Relaxed crystal structures

Sr3WO6 (R-3), relaxed in r2SCAN:
{"group": "R-3", "cell": {"a": 9.825, "c": 11.476}, "sites": [["Sr", "18f", 0.0403, 0.2696, 0.2062], ["W", "3a", 0, 0, 0], ["W", "3b", 0, 0, 0.5], ["O", "18f", 0.0256, 0.1707, 0.9012], ["O", "18f", 0.0259, 0.1765, 0.407]]}
